Relaxed crystal structures

VAsO4 (P21212), relaxed in r2SCAN+U:
{"group": "P2_12_12", "cell": {"a": 4.952, "b": 4.314, "c": 5.389}, "sites": [["V", "2a", 0, 0, 0.9068], ["As", "2b", 0, 0.5, 0.3948], ["O", "4c", 0.1553, 0.2752, 0.1503], ["O", "4c", 0.831, 0.7555, 0.6263]]}

VAsO4 (Cmcm), relaxed in r2SCAN+U:
{"group": "Cmcm", "cell": {"a": 5.466, "b": 8.053, "c": 6.315}, "sites": [["V", "4a", 0, 0, 0], ["As", "4c", 0, 0.3508, 0.25], ["O", "8f", 0, 0.2387, 0.0273], ["O", "8g", 0.2537, 0.4766, 0.25]]}

VAsO4 (I41md), relaxed in HSE06:
{"group": "I4_1md", "cell": {"a": 6.266, "c": 5.911}, "sites": [["V", "4a", 0, 0, 0], ["As", "4a", 0, 0, 0.518], ["O", "8b", 0, 0.3076, 0.989], ["O", "8b", 0, 0.309, 0.528]]}
